Relaxed surfaces of SeTeAg2Th2N2 (R3m)

Miller indices refer to the conventional cell with roughly a = 4.1 Å, c = 35.1 Å. A slab's termination, or an adsorbate's site, needn't be the most stable one. Unless it was free, the lattice is the bulk crystal's, which may come from another functional.

A (10-14) slab (8 Ag, 8 N, 4 Se, 4 Te and 8 Th atoms), relaxed in r2SCAN with the first 16 atoms held:
32
Lattice="4.1644 0 0 0 12.4047 0 0 0 27.4295" pbc="T T F"
N 2.082 10.885 11.135
Ag 2.082 4.377 11.263
Te 0 6.154 11.82
Th 2.082 8.761 12.028
Th 0 11.854 12.031
Se 2.082 1.796 12.348
N 0 9.712 12.932
Ag 0 3.418 12.971
N 0 12.284 14.459
Ag 0 5.775 14.588
Te 2.082 7.552 15.145
Th 2.082 0.847 15.356
Th 0 10.159 15.352
Se 0 3.194 15.673
Ag 2.082 4.816 16.295
N 2.082 11.11 16.256
Te 2.082 4.962 7.851
N 0 9.545 8.2
Th 2.082 10.501 8.795
Th 0 7.475 8.873
Se 0 0.463 8.956
Ag 0 3.768 9.198
Ag 2.082 1.947 9.533
N 2.082 8.283 9.741
N 2.082 1.33 17.631
Ag 2.082 7.712 17.856
Th 0 2.211 18.462
Th 2.082 11.6 18.633
Ag 0 6.114 18.935
Se 2.082 4.46 19.12
Te 0 8.977 19.121
N 0 0.128 19.179

A (11-20) slab (10 Ag, 10 N, 5 Se, 5 Te and 10 Th atoms), relaxed in r2SCAN:
40
Lattice="7.213 0 0 2.4043 11.4347 0 0 0 23.9489" pbc="T T F"
Te 2.911 7.273 6.703
Se 7.13 3.108 7.525
Ag 1.899 4.756 7.861
Ag 7.822 7.297 7.953
Th 4.72 1.355 8.137
Th 4.869 10.027 8.069
N 2.521 0.777 8.155
N 7.06 10.513 8.238
Ag 6.2 4.62 9.447
Ag 3.227 6.73 9.391
Se 3.581 3.555 9.814
Te 5.953 7.46 9.82
Th 1.175 1.486 9.88
N 3.584 10.441 9.944
N 5.979 0.868 10.01
Th 8.387 9.96 9.992
N 2.396 0.873 11.974
Th 4.74 1.467 11.974
Se 7.14 3.476 11.974
Ag 2.457 4.663 11.974
Ag 7.127 6.103 11.974
Te 2.457 7.487 11.974
Th 4.8 10.022 11.974
N 7.161 10.472 11.974
N 5.979 0.868 13.939
Th 8.387 9.96 13.957
N 3.584 10.441 14.005
Th 1.175 1.486 14.068
Se 3.581 3.555 14.135
Te 5.953 7.46 14.128
Ag 6.2 4.62 14.502
Ag 3.227 6.73 14.558
N 7.06 10.513 15.711
N 2.521 0.777 15.794
Th 4.72 1.355 15.812
Th 4.869 10.027 15.88
Ag 7.822 7.297 15.996
Ag 1.899 4.756 16.088
Se 7.13 3.108 16.424
Te 2.911 7.273 17.246

A (10-17) slab (8 Ag, 8 N, 4 Se, 4 Te and 8 Th atoms), relaxed in r2SCAN with the first 14 atoms held:
32
Lattice="4.1644 0 0 -2.0822 14.1975 0 0 0 26.3563" pbc="T T F"
Se 0 10.576 11.119
Ag 2.082 12.298 11.343
Th 2.082 8.219 11.36
Th 0 5.212 12.08
Ag 0 0.77 12.364
Te 2.082 2.629 12.489
N 2.082 6.348 12.737
N 2.082 9.206 13.619
Se 2.082 12.713 14.023
Ag 2.082 0.238 14.248
Th 0 10.357 14.265
Th 2.082 7.35 14.985
Ag 2.082 2.908 15.269
Te 0 4.766 15.394
Se 2.082 8.348 8.052
N 2.082 4.976 8.183
Th 0 6.077 8.53
Ag 0 9.746 8.652
Te 0 0.406 9.231
Th 2.082 3.159 9.344
Ag 0 12.829 9.549
N 0 4.149 9.974
N 0 7.065 10.732
N 0 8.469 15.629
N 0 11.393 16.356
Ag 0 2.211 16.93
Th 2.082 12.413 16.969
Se 2.082 0.631 17.137
Ag 0 5.891 17.812
Th 0 9.528 17.854
N 2.082 10.613 18.155
Te 2.082 7.167 18.928

A (0001) slab (2 Ag, 2 N, 1 Se, 1 Te and 2 Th atoms), relaxed in r2SCAN with the first 4 atoms held:
8
Lattice="4.1644 0 0 -2.0822 3.6065 0 0 0 25.5093" pbc="T T F"
Th 2.082 1.202 11.555
N 0 0 12.081
N 2.082 1.202 13.859
Th 0 0 14.404
Ag 0 0 8.051
Te 0 2.404 9.227
Se 0 2.404 16.496
Ag 2.082 1.202 17.319
